Relaxed point defects in Bi24V2O41 (P222)

Each is one defect in a periodic cell, named by the atoms that it adds and removes. Nearby atoms may have rearranged, and its site needn't be the most stable one. Unless it was free, the lattice is the bulk crystal's, which may come from another functional.

Li in place of one Bi atom (Bi23LiO41V2, charge -2), loosely relaxed in r2SCAN:
67
Lattice="0 -10.2657 0 -10.2715 0 0 0 0 -10.3224" pbc="T T T"
O -7.585 -3.787 -10.287
O -5.126 -0.014 -10.314
V -0.034 -0.047 -10.283
O -7.577 -6.456 -10.193
Bi -3.498 -8.563 -10.148
Bi -6.768 -1.683 -10.148
O -9.411 -9.203 -9.285
O -0.881 -1.129 -9.221
O -5.142 -2.553 -8.954
O -5.078 -7.672 -8.923
Bi -0.256 -7 -8.622
Bi -3.277 -4.952 -8.6
Bi -6.923 -5.304 -8.496
Bi -9.931 -3.276 -8.506
O -2.048 -8.215 -8.283
O -8.146 -2.025 -8.207
O -1.328 -5.205 -7.874
O -8.867 -5.053 -7.746
O -6.47 -10.188 -7.577
O -3.71 -0.046 -7.642
O -3.044 -3.08 -7.26
O -7.176 -7.182 -7.215
Bi -1.759 -9.927 -6.956
Bi -5.366 -8.384 -6.966
Bi -4.823 -1.802 -7.006
Bi -8.427 -0.288 -6.923
O -10.171 -7.673 -6.651
O -0.034 -2.628 -6.525
O -4.226 -6.096 -6.231
O -6.2 -4.085 -6.108
Bi -8.521 -6.963 -5.442
Bi -1.82 -3.33 -5.443
O -2.53 -8.865 -5.23
V -5.16 -5.108 -5.174
O -7.732 -1.398 -5.203
O -7.709 -8.873 -5.067
O -2.499 -1.368 -5.116
Bi -8.454 -3.338 -4.837
Bi -1.711 -6.975 -4.706
O -6.112 -6.122 -4.154
O -4.122 -4.092 -4.24
O -10.225 -7.791 -3.874
O -10.241 -2.634 -3.774
Bi -4.957 -8.447 -3.29
Bi -5.437 -1.817 -3.329
Bi -1.811 -0.289 -3.302
Bi -8.53 -9.825 -3.248
O -3.104 -7.239 -3.036
O -7.204 -3.077 -3.047
O -3.797 -10.198 -2.713
O -1.52 -5.019 -2.679
O -6.529 -0.066 -2.68
O -9.043 -5.119 -2.437
Li -9.553 -6.933 -2.337
O -8.074 -8.134 -2.062
O -2.148 -2.077 -2.136
Bi -0.322 -3.467 -1.854
Bi -3.385 -5.36 -1.778
Bi -7.11 -4.977 -1.708
O -5.096 -2.537 -1.358
O -5.206 -7.706 -1.322
O -1.187 -9.527 -0.955
O -9.223 -0.914 -0.976
Bi -6.933 -8.509 -0.191
Bi -3.401 -1.708 -0.232
O -2.705 -6.461 -0.054
O -2.7 -3.804 -0.027

Li in place of one Bi atom (Bi23LiO41V2), loosely relaxed in r2SCAN:
67
Lattice="0 -10.2657 0 -10.2715 0 0 0 0 -10.3224" pbc="T T T"
O -2.675 -6.46 -10.282
O -7.77 -6.421 -10.318
O -2.659 -3.77 -10.305
Bi -6.926 -1.673 -10.26
Bi -3.445 -8.462 -9.836
O -9.28 -9.3 -9.33
O -1.006 -1.001 -9.324
O -5.16 -2.339 -9.072
O -4.87 -7.389 -8.667
Bi -6.992 -5.461 -8.599
Bi -9.95 -3.231 -8.6
Bi -3.315 -4.925 -8.536
Bi -0.202 -6.898 -8.389
O -8.171 -1.951 -8.362
O -2.003 -8.133 -8.115
O -1.349 -5.131 -7.801
O -8.898 -4.981 -7.798
O -3.727 -10.199 -7.691
O -6.429 -10.105 -7.645
O -3.059 -2.991 -7.32
O -7.248 -7.145 -7.15
Bi -4.87 -1.711 -7.098
Bi -8.402 -0.192 -7.045
Bi -1.776 -9.949 -6.925
Bi -5.411 -8.315 -6.873
O -0.04 -2.554 -6.63
O -10.207 -7.577 -6.421
O -4.079 -6.066 -6.11
O -6.063 -4.038 -5.998
Bi -1.776 -3.32 -5.578
O -7.713 -1.399 -5.341
Bi -8.466 -6.97 -5.25
O -7.77 -8.938 -5.054
O -2.531 -8.924 -5.142
V -5.117 -5.154 -5.083
O -2.486 -1.378 -5.143
Bi -8.385 -3.35 -5.029
Bi -1.861 -6.958 -4.705
O -6.14 -6.237 -4.209
O -4.137 -4.234 -3.983
O -10.186 -2.715 -3.889
O -0.094 -7.739 -3.706
Bi -5.367 -2.026 -3.435
Bi -1.771 -0.32 -3.358
Bi -8.438 -10.08 -3.299
Bi -4.945 -8.67 -3.203
O -7.209 -3.174 -3.16
O -3.177 -7.27 -2.957
O -6.451 -0.228 -2.801
O -1.404 -5.145 -2.553
O -3.735 -0.081 -2.649
O -8.934 -5.323 -2.539
O -8.175 -8.319 -2.093
O -2.026 -2.141 -2.131
Bi -0.214 -3.425 -1.934
Bi -9.915 -7.15 -1.704
Bi -3.322 -5.365 -1.746
Bi -7.024 -5.009 -1.721
O -5.076 -2.565 -1.417
O -0.9 -9.359 -1.095
O -5.281 -8.175 -1.125
O -9.233 -1.113 -0.963
Li -7.16 -8.223 -0.409
O -5.582 -9.378 -0.282
Bi -3.338 -1.789 -0.328
O -7.638 -3.686 -0.124
V -10.232 -0.05 -0.006

Li in place of one Bi atom (Bi23LiO41V2, charge -1, atomic moments summing to 0.9 μB), loosely relaxed in r2SCAN:
67
Lattice="0 -10.2657 0 -10.2715 0 0 0 0 -10.3224" pbc="T T T"
O -2.641 -3.723 -10.256
V -0.135 -0.021 -10.285
Bi -3.413 -8.468 -10.192
O -4.881 -0.05 -10.235
Bi -6.931 -1.786 -9.991
O -1.414 -0.754 -9.336
O -9.46 -9.305 -9.248
O -5.081 -7.729 -9.018
O -5.17 -2.597 -8.932
Bi -6.947 -5.459 -8.577
Bi -3.291 -4.925 -8.56
Bi -0.281 -7.011 -8.524
Bi -9.94 -3.323 -8.454
O -2.135 -8.186 -8.231
O -8.141 -2.137 -8.149
O -8.913 -5.116 -7.867
O -1.35 -5.223 -7.815
O -6.523 -0.021 -7.672
O -3.82 -0.089 -7.497
O -7.237 -7.245 -7.316
O -3.064 -3.102 -7.199
Bi -5.398 -8.505 -7.072
Bi -1.826 -9.99 -7.009
Bi -4.909 -1.903 -6.938
Bi -8.414 -0.284 -6.77
O -10.229 -7.675 -6.557
O -0.016 -2.668 -6.477
O -4.166 -6.218 -6.163
O -6.134 -4.194 -6.22
Bi -8.444 -7.057 -5.44
Bi -1.833 -3.316 -5.378
O -7.73 -8.981 -5.203
O -2.514 -8.877 -5.221
V -5.134 -5.158 -5.195
O -7.585 -1.486 -5.211
O -2.477 -1.358 -5.067
Bi -1.849 -6.909 -4.936
Bi -8.463 -3.343 -4.8
O -4.091 -4.129 -4.281
O -6.132 -6.094 -4.142
O -0.08 -7.575 -3.866
O -10.197 -2.549 -3.737
Li -7.934 -9.562 -3.43
Bi -4.858 -8.491 -3.386
Bi -5.536 -1.666 -3.263
Bi -1.684 -0.216 -3.347
O -3.065 -7.135 -3.105
O -7.253 -3.038 -2.991
O -3.646 -10.129 -2.684
O -6.408 -10.147 -2.551
O -1.434 -4.937 -2.632
O -8.935 -5.169 -2.519
O -8.187 -8.131 -2.19
O -2.021 -1.93 -1.993
Bi -9.966 -7.031 -1.878
Bi -3.337 -5.31 -1.86
Bi -6.985 -4.909 -1.776
Bi -0.273 -3.289 -1.786
O -5.167 -7.694 -1.428
O -5.127 -2.566 -1.368
O -0.853 -9.286 -1.181
O -9.428 -1.245 -0.652
Bi -6.921 -8.576 -0.49
Bi -3.48 -1.737 -0.214
O -2.67 -6.352 -0.075
O -7.613 -6.546 -0.008
O -7.628 -3.808 -0.009

Y in place of one V atom (Bi24O41VY, charge -2), loosely relaxed in r2SCAN:
67
Lattice="0 -10.2657 0 -10.2715 0 0 0 0 -10.3224" pbc="T T T"
Bi -3.388 -8.565 -10.251
O -7.535 -6.434 -10.28
O -2.671 -3.762 -10.134
Bi -6.815 -1.637 -10.095
O -9.23 -9.274 -9.334
O -0.943 -0.978 -9.345
O -5.021 -7.705 -9.036
O -5.243 -2.574 -8.888
Bi -3.342 -5.162 -8.589
Bi -6.996 -5.149 -8.6
Bi -0.249 -7.04 -8.521
Bi -10.124 -3.279 -8.506
O -2.015 -8.367 -8.318
O -8.329 -2.043 -8.261
O -8.96 -5.039 -7.88
O -6.558 -10.234 -7.774
O -1.402 -5.319 -7.801
O -3.651 -0.329 -7.725
O -6.956 -6.993 -7.108
Bi -1.758 -10.134 -7.016
Bi -5.233 -8.364 -7.043
Bi -8.484 -0.213 -7.044
Bi -5.057 -1.891 -6.896
O -3.545 -3.563 -6.741
O -10.138 -7.682 -6.572
O -0.303 -2.572 -6.601
O -3.928 -6.585 -6.415
O -6.455 -3.806 -6.224
O -2.455 -8.966 -5.274
Bi -8.26 -6.887 -5.336
Y -4.975 -5.065 -5.261
O -7.804 -1.305 -5.267
Bi -1.874 -3.36 -5.194
O -7.7 -8.891 -5.105
Bi -1.812 -6.981 -5.13
Bi -8.32 -3.314 -4.994
O -2.553 -1.388 -5.02
O -6.31 -6.37 -4.104
O -0.111 -7.634 -3.793
O -3.882 -3.884 -3.794
O -10.234 -2.517 -3.757
Bi -8.453 -9.995 -3.365
Bi -4.978 -8.299 -3.424
O -3.269 -6.899 -3.373
Bi -1.784 -0.23 -3.319
O -7.03 -3.16 -3.234
Bi -5.218 -1.8 -3.246
O -3.718 -10.076 -2.677
O -6.526 -0.07 -2.652
O -8.892 -5.176 -2.54
O -1.333 -4.973 -2.476
O -8.205 -8.195 -2.1
O -2.049 -1.952 -1.955
Bi -10.007 -6.937 -1.862
Bi -3.322 -5.186 -1.856
Bi -6.935 -4.957 -1.813
Bi -0.231 -3.196 -1.805
O -5.159 -7.661 -1.418
O -5.08 -2.528 -1.272
O -9.269 -0.952 -1.072
O -0.938 -9.217 -1.023
Bi -6.778 -8.518 -0.217
O -2.629 -6.5 -0.062
O -7.572 -3.736 -0.103
O -5.119 -10.254 -0.016
V -10.235 -10.239 -0.032
Bi -3.434 -1.703 -0.032

Y in place of one V atom (Bi24O41VY), loosely relaxed in r2SCAN:
67
Lattice="0 -10.2657 0 -10.2715 0 0 0 0 -10.3224" pbc="T T T"
O -2.63 -6.314 -10.314
Bi -7.124 -1.725 -10.282
Y -0.112 -0.317 -10.316
Bi -3.335 -8.463 -10.23
O -4.604 -0.149 -10.219
O -2.609 -3.721 -10.137
O -1.87 -0.988 -9.089
O -5.101 -7.796 -9.039
O -5.032 -2.645 -9.009
O -9.489 -9.16 -8.92
O -8.768 -1.675 -8.757
Bi -7 -5.366 -8.605
Bi -0.246 -7.223 -8.506
Bi -3.34 -4.966 -8.448
Bi -0.049 -3.478 -8.415
O -2.132 -8.309 -8.219
O -6.676 -10.189 -7.849
O -8.905 -4.958 -7.83
O -1.406 -5.218 -7.677
O -7.303 -7.154 -7.332
O -3.999 -0.085 -7.234
Bi -5.522 -8.518 -7.063
Bi -8.633 -0.131 -7.107
Bi -1.959 -10.125 -6.968
O -3.154 -3.133 -7.045
Bi -5.024 -1.983 -7.002
O -10.233 -7.67 -6.472
O -0.114 -2.656 -6.488
O -6.145 -4.234 -6.253
O -4.145 -6.214 -6.113
Bi -8.452 -6.951 -5.415
Bi -1.847 -3.363 -5.268
O -7.695 -1.395 -5.332
O -7.671 -8.876 -5.18
V -5.146 -5.165 -5.186
O -2.521 -8.889 -5.123
Bi -1.793 -6.936 -4.942
Bi -8.397 -3.305 -4.899
O -2.549 -1.459 -4.809
O -6.165 -6.11 -4.155
O -4.162 -4.113 -4.231
O -0.035 -7.603 -3.834
O -10.122 -2.553 -3.736
Bi -8.335 -10.141 -3.367
Bi -4.773 -8.407 -3.399
Bi -5.157 -1.782 -3.397
O -6.99 -3.071 -3.169
Bi -1.667 -0.113 -3.247
O -3.03 -7.084 -3.056
O -3.658 -10.103 -2.656
O -6.346 -0.048 -2.722
O -8.88 -5.064 -2.626
O -1.433 -4.804 -2.602
O -8.189 -8.274 -2.099
Bi -6.921 -4.906 -1.915
Bi -10.028 -7.167 -1.799
Bi -3.293 -5.259 -1.764
Bi -0.002 -3.385 -1.816
O -4.759 -2.621 -1.504
O -1.702 -1.586 -1.498
O -5.165 -7.725 -1.412
O -0.849 -9.02 -1.297
O -8.815 -1.147 -1.308
Bi -6.831 -8.484 -0.265
O -7.623 -3.781 -0.154
O -7.645 -6.533 -0.007
Bi -3.414 -1.796 -0.035

Y in place of one V atom (Bi24O41VY, charge -1, atomic moments summing to 0.9 μB), loosely relaxed in r2SCAN:
67
Lattice="0 -10.2657 0 -10.2715 0 0 0 0 -10.3224" pbc="T T T"
O -2.711 -6.51 -10.303
Bi -6.853 -1.747 -10.28
Bi -3.497 -8.505 -10.131
O -2.68 -3.788 -10.146
O -9.415 -9.062 -8.984
O -5.163 -7.761 -8.955
O -5.223 -2.625 -8.89
O -1.491 -1.103 -8.922
O -8.718 -1.665 -8.768
Bi -7.037 -5.295 -8.639
Bi -0.265 -7.177 -8.537
Bi -0.079 -3.37 -8.47
Bi -3.382 -4.925 -8.416
O -2.1 -8.332 -8.251
O -6.677 -10.182 -7.753
O -8.928 -4.903 -7.845
O -1.437 -5.171 -7.7
O -3.944 -0.087 -7.558
O -7.282 -7.108 -7.307
Bi -8.664 -0.156 -7.109
Bi -1.93 -10.156 -7.029
Bi -5.58 -8.48 -6.973
O -3.22 -3.125 -7.05
Bi -5.057 -1.873 -6.942
O -10.27 -7.64 -6.505
O -0.161 -2.635 -6.505
O -6.108 -4.163 -6.192
O -4.142 -6.199 -6.147
O -7.736 -1.457 -5.463
Bi -8.498 -6.953 -5.418
Bi -1.87 -3.369 -5.307
O -7.72 -8.882 -5.239
V -5.155 -5.194 -5.179
O -2.648 -8.889 -5.09
Bi -8.42 -3.356 -4.988
Bi -1.851 -6.971 -4.93
O -2.605 -1.496 -4.805
O -6.195 -6.194 -4.244
O -4.164 -4.235 -4.129
O -0.057 -7.648 -3.865
O -10.114 -2.622 -3.774
Bi -8.314 -10.135 -3.374
Bi -5.198 -1.947 -3.367
Bi -4.709 -8.504 -3.325
O -7.056 -3.134 -3.253
Bi -1.617 -0.15 -3.219
O -2.985 -7.102 -2.996
O -6.274 -0.071 -3.03
O -8.879 -5.171 -2.675
O -3.576 -10.154 -2.487
O -1.404 -4.859 -2.483
O -8.144 -8.267 -2.175
Bi -6.941 -4.996 -1.908
Bi -10.022 -7.209 -1.833
Bi -10.237 -3.425 -1.84
Bi -3.296 -5.309 -1.699
O -1.47 -1.647 -1.539
O -0.795 -9.107 -1.37
O -5.036 -2.629 -1.382
O -5.173 -7.763 -1.343
O -8.5 -0.919 -1.276
Bi -6.909 -8.526 -0.187
O -7.593 -3.786 -0.205
O -7.655 -6.42 -0.054
O -5.387 -0.085 -0.111
Bi -3.335 -1.731 -0.033
Y -10.229 -0.325 0.001

Ru in place of one V atom (Bi24O41RuV, charge -3), loosely relaxed in r2SCAN:
67
Lattice="0 -10.2657 0 -10.2715 0 0 0 0 -10.3224" pbc="T T T"
O -2.664 -3.714 -10.279
Bi -6.826 -1.711 -10.155
Bi -3.457 -8.473 -10.15
O -9.279 -9.341 -9.328
O -0.957 -1.05 -9.289
O -5.122 -7.577 -9.003
O -5.177 -2.543 -8.974
Bi -3.295 -4.956 -8.654
Bi -6.99 -5.376 -8.58
Bi -0.232 -7.044 -8.458
Bi -10.036 -3.294 -8.393
O -2.048 -8.291 -8.283
O -8.229 -2.028 -8.272
O -1.365 -5.26 -7.874
O -8.919 -5.078 -7.754
O -6.472 -10.26 -7.679
O -3.689 -0.187 -7.694
O -7.524 -7.472 -7.613
O -3.16 -3.158 -7.124
Bi -1.794 -10.038 -6.957
Bi -5.47 -8.222 -6.973
Bi -4.941 -1.821 -6.999
Bi -8.426 -0.228 -7.039
O -10.26 -7.684 -6.489
O -6.224 -4.087 -6.353
O -0.05 -2.64 -6.441
O -3.978 -6.407 -6.168
Bi -8.222 -6.847 -5.566
Ru -5.56 -5.623 -5.557
O -7.778 -1.371 -5.267
O -2.512 -8.908 -5.22
Bi -2.096 -3.393 -5.24
O -7.61 -8.848 -5.142
O -2.512 -1.336 -5.039
Bi -1.792 -6.952 -4.912
Bi -8.537 -3.295 -4.912
O -6.368 -6.203 -3.966
O -3.829 -3.744 -3.838
O -0.145 -7.735 -3.698
O -10.17 -2.565 -3.69
Bi -8.378 -9.94 -3.406
Bi -5.264 -2.025 -3.399
Bi -4.896 -8.504 -3.315
Bi -1.724 -0.225 -3.309
O -3.112 -7.116 -3.122
O -7.121 -3.14 -3.14
O -6.451 -0.013 -2.717
O -3.664 -10.14 -2.605
O -8.925 -5.202 -2.513
O -1.363 -5.006 -2.524
O -8.229 -8.234 -2.047
O -1.985 -1.944 -1.992
Bi -3.376 -5.238 -1.941
Bi -9.996 -6.97 -1.797
Bi -6.949 -4.987 -1.8
Bi -0.271 -3.267 -1.741
O -5.219 -7.693 -1.387
O -5.067 -2.525 -1.348
O -9.318 -1.022 -1.06
O -1.017 -9.302 -0.981
Bi -3.457 -1.628 -0.16
Bi -6.835 -8.538 -0.149
O -2.712 -6.412 -0.071
O -5.147 -10.222 0
O -7.681 -6.458 -0.047
O -7.551 -3.788 -0.041
V -0.011 -0.05 -0.008

Ru in place of one V atom (Bi24O41RuV, charge -1), loosely relaxed in r2SCAN:
67
Lattice="0 -10.2657 0 -10.2715 0 0 0 0 -10.3224" pbc="T T T"
Bi -6.877 -1.681 -10.224
Bi -3.45 -8.621 -10.085
O -7.564 -6.472 -10.113
O -9.31 -9.268 -9.35
O -1.04 -0.958 -9.306
O -5.242 -2.563 -9.034
O -5.035 -7.698 -8.887
Bi -3.26 -5.053 -8.692
Bi -0.158 -6.98 -8.497
Bi -6.888 -5.098 -8.543
Bi -9.985 -3.239 -8.471
O -1.964 -8.206 -8.226
O -8.195 -1.928 -8.25
O -1.316 -5.205 -7.889
O -8.84 -4.961 -7.761
O -3.724 -0.035 -7.756
O -6.621 -9.876 -7.712
O -3.162 -3.121 -7.275
Bi -4.919 -1.858 -7.065
Bi -1.787 -10.04 -7.043
Bi -8.489 -0.139 -6.992
Bi -5.213 -8.379 -6.881
O -6.671 -6.657 -6.709
O -9.934 -7.692 -6.608
O -0.128 -2.636 -6.503
O -6.125 -3.861 -6.311
O -3.95 -6.307 -6.117
Ru -5.37 -5.318 -5.403
Bi -2.082 -3.426 -5.414
O -2.488 -8.949 -5.265
Bi -8.376 -6.857 -5.235
O -7.821 -1.32 -5.244
O -2.638 -1.418 -5.123
O -7.7 -8.84 -5.031
Bi -8.584 -3.268 -4.998
Bi -1.864 -6.981 -4.875
O -4.191 -4.061 -4.274
O -6.333 -6.105 -4.017
O -0.055 -7.74 -3.763
O -10.254 -2.641 -3.773
Bi -5.38 -2.089 -3.472
Bi -1.809 -0.35 -3.406
Bi -8.427 -9.998 -3.327
Bi -4.97 -8.604 -3.247
O -3.097 -7.251 -3.118
O -7.238 -3.164 -3.146
O -6.475 -0.125 -2.722
O -3.722 -10.239 -2.64
O -1.43 -5.119 -2.597
O -8.978 -5.266 -2.445
O -2.141 -2.126 -2.167
O -8.183 -8.235 -2.008
Bi -3.398 -5.414 -1.875
Bi -10.038 -7.083 -1.796
Bi -7.012 -4.96 -1.768
Bi -0.361 -3.379 -1.833
O -5.146 -2.634 -1.425
O -5.152 -7.758 -1.306
O -0.975 -9.325 -1.089
O -9.324 -1.066 -0.994
Bi -3.508 -1.755 -0.281
O -2.713 -6.522 -0.104
Bi -6.815 -8.523 -0.049
O -7.664 -3.756 -0.031
O -2.705 -3.839 -0.044
O -5.147 -0.021 -0.015
V -0.021 -0.025 -0.021

Ru in place of one V atom (Bi24O41RuV, charge +1, atomic moments summing to 1.8 μB), loosely relaxed in r2SCAN:
67
Lattice="0 -10.2657 0 -10.2715 0 0 0 0 -10.3224" pbc="T T T"
O -2.688 -6.47 -10.302
Bi -3.554 -8.553 -10.19
O -2.701 -3.788 -10.236
Bi -6.879 -1.749 -10.063
O -9.445 -9.4 -9.427
O -1.148 -0.919 -9.184
O -5.178 -7.728 -9.009
O -5.183 -2.612 -8.921
Bi -7.005 -5.402 -8.659
Bi -0.39 -7.084 -8.566
Bi -3.333 -4.958 -8.528
Bi -10.081 -3.416 -8.444
O -8.252 -2.129 -8.252
O -2.184 -8.26 -8.211
O -8.944 -5.136 -7.857
O -1.372 -5.26 -7.804
O -6.595 -10.264 -7.741
O -3.844 -0.13 -7.572
O -7.289 -7.256 -7.365
O -3.09 -3.096 -7.161
Bi -5.497 -8.517 -7.059
Bi -8.557 -0.325 -7.076
Bi -1.889 -9.988 -6.947
Bi -4.939 -1.924 -6.932
O -10.266 -7.728 -6.587
O -0.086 -2.682 -6.49
O -6.119 -4.164 -6.21
O -4.115 -6.179 -6.08
Bi -8.512 -6.948 -5.561
Bi -1.853 -3.354 -5.349
O -7.786 -1.357 -5.291
O -7.742 -8.888 -5.212
O -2.598 -8.873 -5.181
V -5.148 -5.145 -5.162
Bi -1.862 -6.915 -4.893
Bi -8.433 -3.321 -4.889
O -2.555 -1.44 -4.887
O -6.178 -6.12 -4.18
O -4.181 -4.095 -4.177
O -0.051 -7.617 -3.846
O -10.173 -2.596 -3.757
Bi -8.386 -9.99 -3.484
Bi -4.814 -8.421 -3.353
Bi -5.311 -1.82 -3.312
Bi -1.735 -0.129 -3.34
O -7.157 -3.034 -3.105
O -3.022 -7.154 -3.044
O -6.448 -0.023 -2.761
O -3.685 -10.159 -2.62
O -8.859 -5.155 -2.621
O -1.394 -4.881 -2.516
O -8.151 -8.206 -2.193
Bi -9.891 -6.955 -1.884
Bi -6.903 -4.913 -1.843
Bi -0.077 -3.31 -1.79
Bi -3.283 -5.284 -1.688
O -1.459 -1.477 -1.533
O -5.18 -7.723 -1.377
O -4.997 -2.589 -1.381
O -0.9 -9.124 -1.172
O -9.122 -1.111 -0.936
Bi -6.884 -8.585 -0.275
Ru -0.212 -0.203 -0.212
O -7.643 -6.501 -0.084
O -7.594 -3.811 -0.099
Bi -3.527 -1.691 -0.031
O -5.155 -0.014 0

Ru in place of one V atom (Bi24O41RuV, charge +3, atomic moments summing to 1.8 μB), loosely relaxed in r2SCAN:
67
Lattice="0 -10.2657 0 -10.2715 0 0 0 0 -10.3224" pbc="T T T"
O -4.655 -0.179 -10.305
Bi -3.398 -8.424 -10.187
O -2.621 -3.681 -10.245
Bi -6.916 -1.791 -9.975
O -1.786 -0.797 -9.332
O -9.83 -9.593 -9.24
O -5.118 -7.783 -9.045
O -5.073 -2.593 -8.996
Bi -6.943 -5.44 -8.554
Bi -0.309 -7.051 -8.518
Bi -3.286 -4.946 -8.523
Bi -9.976 -3.417 -8.417
O -2.191 -8.146 -8.196
O -8.122 -2.154 -8.166
O -1.309 -5.218 -7.837
O -8.903 -5.145 -7.801
O -6.521 -0.003 -7.756
O -3.848 -0.063 -7.477
O -7.265 -7.288 -7.343
O -3.018 -3.09 -7.227
Bi -5.39 -8.532 -7.07
Bi -1.843 -9.965 -7.035
Bi -4.854 -1.918 -6.959
Bi -8.447 -0.317 -6.974
O -10.237 -7.702 -6.542
O -0.006 -2.644 -6.478
O -4.111 -6.146 -6.153
O -6.158 -4.187 -6.198
Bi -8.454 -6.957 -5.521
Bi -1.819 -3.346 -5.386
O -2.499 -8.9 -5.201
V -5.122 -5.127 -5.183
O -7.739 -1.345 -5.181
O -7.73 -8.912 -5.139
O -2.558 -1.422 -5.044
Bi -1.818 -6.918 -4.928
Bi -8.458 -3.302 -4.849
O -4.119 -4.055 -4.257
O -6.09 -6.094 -4.121
O -0.039 -7.623 -3.833
O -10.218 -2.572 -3.721
Bi -1.824 -0.122 -3.48
Bi -8.415 -9.969 -3.406
Bi -4.907 -8.401 -3.396
Bi -5.377 -1.759 -3.368
O -3.059 -7.184 -3.091
O -7.203 -3.011 -3.028
O -3.779 -10.184 -2.794
O -1.433 -4.963 -2.641
O -6.484 -0.006 -2.637
O -8.921 -5.103 -2.521
O -8.154 -8.145 -2.146
Bi -9.957 -6.956 -1.872
Bi -3.345 -5.35 -1.856
Bi -6.919 -4.853 -1.814
Bi -0.167 -3.415 -1.813
O -4.941 -2.635 -1.487
O -1.734 -1.5 -1.516
O -5.168 -7.727 -1.393
O -0.829 -9.195 -1.284
O -9.373 -1.303 -0.695
Bi -6.872 -8.473 -0.315
Bi -3.496 -1.825 -0.177
Ru -0.47 -0.287 -0.193
O -2.621 -6.326 -0.054
O -7.644 -6.518 0
O -7.594 -3.789 -0.02

Ru in place of one V atom (Bi24O41RuV, charge -2, atomic moments summing to 0.9 μB), loosely relaxed in r2SCAN:
67
Lattice="0 -10.2657 0 -10.2715 0 0 0 0 -10.3224" pbc="T T T"
Ru -10.025 -10.256 -10.311
O -2.704 -3.776 -10.32
O -7.614 -6.468 -10.223
Bi -6.909 -1.696 -10.239
Bi -3.498 -8.581 -10.053
O -5.182 -2.524 -9.049
O -9.192 -9.157 -8.911
O -5.103 -7.708 -8.896
O -0.702 -0.863 -8.885
Bi -3.289 -4.941 -8.597
Bi -0.209 -6.987 -8.472
Bi -6.994 -5.236 -8.546
Bi -10.039 -3.133 -8.541
O -8.165 -2.019 -8.252
O -2.048 -8.168 -8.201
O -1.357 -5.176 -7.832
O -8.926 -4.953 -7.815
O -3.7 -0.035 -7.748
O -6.518 -10.124 -7.63
O -3.075 -3.065 -7.311
O -7.177 -7.063 -7.177
Bi -4.853 -1.755 -7.106
Bi -1.748 -9.961 -6.992
Bi -8.518 -0.203 -7.019
Bi -5.455 -8.376 -6.899
O -10.207 -7.576 -6.469
O -0.071 -2.592 -6.524
O -4.145 -6.119 -6.165
O -6.143 -4.109 -6.135
Bi -1.863 -3.323 -5.489
Bi -8.438 -6.942 -5.334
O -2.632 -8.847 -5.205
V -5.147 -5.133 -5.164
O -7.674 -1.417 -5.199
O -7.671 -8.861 -5.112
O -2.621 -1.407 -5.145
Bi -8.447 -3.335 -4.98
Bi -1.871 -6.935 -4.843
O -6.13 -6.163 -4.185
O -4.142 -4.137 -4.175
O -0.084 -7.671 -3.803
O -10.214 -2.682 -3.849
Bi -5.479 -1.887 -3.423
Bi -1.765 -0.291 -3.352
Bi -8.541 -10.071 -3.263
Bi -4.878 -8.506 -3.223
O -7.19 -3.204 -3.137
O -3.093 -7.198 -3.027
O -6.531 -0.144 -2.674
O -3.711 -10.217 -2.587
O -8.957 -5.303 -2.478
O -1.392 -5.073 -2.532
O -8.175 -8.241 -2.06
O -2.063 -2.083 -2.142
Bi -0.251 -3.298 -1.859
Bi -10.065 -7.157 -1.781
Bi -3.32 -5.322 -1.75
Bi -7.021 -5.031 -1.755
O -0.655 -9.419 -1.489
O -5.11 -2.555 -1.432
O -9.152 -1.089 -1.361
O -5.194 -7.73 -1.278
Bi -3.506 -1.682 -0.278
Bi -6.891 -8.564 -0.073
O -7.619 -3.792 -0.078
O -5.165 -10.257 -0.003
O -2.712 -6.488 -0.036

Ru in place of one V atom (Bi24O41RuV, atomic moments summing to 0.9 μB), loosely relaxed in r2SCAN:
67
Lattice="0 -10.2657 0 -10.2715 0 0 0 0 -10.3224" pbc="T T T"
Bi -3.531 -1.695 -10.304
Bi -3.566 -8.568 -10.238
O -2.693 -3.793 -10.201
Bi -6.922 -1.745 -10.069
O -9.404 -9.372 -9.308
O -1.134 -0.926 -9.115
O -5.164 -7.736 -9.016
O -5.206 -2.614 -8.91
Bi -6.994 -5.389 -8.662
Bi -0.327 -7.207 -8.611
Bi -3.3 -5.011 -8.52
Bi -10.135 -3.459 -8.424
O -8.31 -2.104 -8.295
O -2.15 -8.313 -8.243
O -6.617 -10.258 -7.769
O -1.348 -5.308 -7.807
O -8.918 -5.123 -7.84
O -3.849 -0.164 -7.564
O -7.272 -7.24 -7.362
Bi -8.611 -0.275 -7.168
Bi -5.504 -8.534 -7.076
O -3.111 -3.132 -7.126
Bi -1.893 -10.019 -6.936
Bi -4.953 -1.95 -6.92
O -10.235 -7.767 -6.601
O -0.113 -2.703 -6.476
O -6.119 -4.181 -6.231
O -4.128 -6.204 -6.081
Bi -8.511 -6.94 -5.564
Bi -1.868 -3.347 -5.297
O -7.802 -1.331 -5.301
O -7.728 -8.863 -5.205
O -2.621 -8.851 -5.203
V -5.155 -5.154 -5.171
Bi -1.871 -6.907 -4.929
Bi -8.438 -3.281 -4.886
O -2.581 -1.446 -4.825
O -6.19 -6.121 -4.187
O -4.189 -4.104 -4.19
O -0.071 -7.602 -3.86
O -10.159 -2.562 -3.736
Bi -8.377 -10.006 -3.498
Bi -4.804 -8.406 -3.373
Bi -5.28 -1.807 -3.299
Bi -1.693 -0.104 -3.264
O -3.031 -7.102 -3.075
O -7.125 -3.03 -3.109
O -6.429 -0.011 -2.781
O -3.665 -10.105 -2.597
O -8.87 -5.15 -2.618
O -1.408 -4.808 -2.511
O -8.16 -8.193 -2.201
Bi -9.923 -6.986 -1.881
Bi -6.92 -4.928 -1.853
Bi -0.062 -3.261 -1.758
Bi -3.284 -5.248 -1.687
O -1.484 -1.491 -1.524
O -5.19 -7.72 -1.394
O -4.95 -2.59 -1.38
O -0.845 -9.128 -1.223
O -9.079 -1.043 -1.007
Bi -6.917 -8.59 -0.285
Ru -0.211 -0.237 -0.169
O -7.644 -6.502 -0.072
O -7.59 -3.815 -0.108
O -2.697 -6.475 -0.008
O -5.154 -0.013 -0.009
